Relaxed crystal structures

In2WO6 (P42/mnm), relaxed in HSE06:
{"group": "P4_2/mnm", "cell": {"a": 4.813, "c": 9.532}, "sites": [["In", "4e", 0, 0, 0.3355], ["W", "2a", 0, 0, 0], ["O", "4f", 0.2823, 0.2823, 0], ["O", "8j", 0.3123, 0.3123, 0.3508]]}

Ga2MoO6 (P42/mnm), relaxed in HSE06:
{"group": "P4_2/mnm", "cell": {"a": 4.578, "c": 8.825}, "sites": [["Ga", "4e", 0, 0, 0.3366], ["Mo", "2a", 0, 0, 0], ["O", "4f", 0.2975, 0.2975, 0], ["O", "8j", 0.3054, 0.3054, 0.3405]]}

In2MoO6 (P42/mnm), relaxed in HSE06:
{"group": "P4_2/mnm", "cell": {"a": 4.807, "c": 9.506}, "sites": [["In", "4e", 0, 0, 0.3355], ["Mo", "2a", 0, 0, 0], ["O", "4f", 0.2817, 0.2817, 0], ["O", "8j", 0.3127, 0.3127, 0.3513]]}
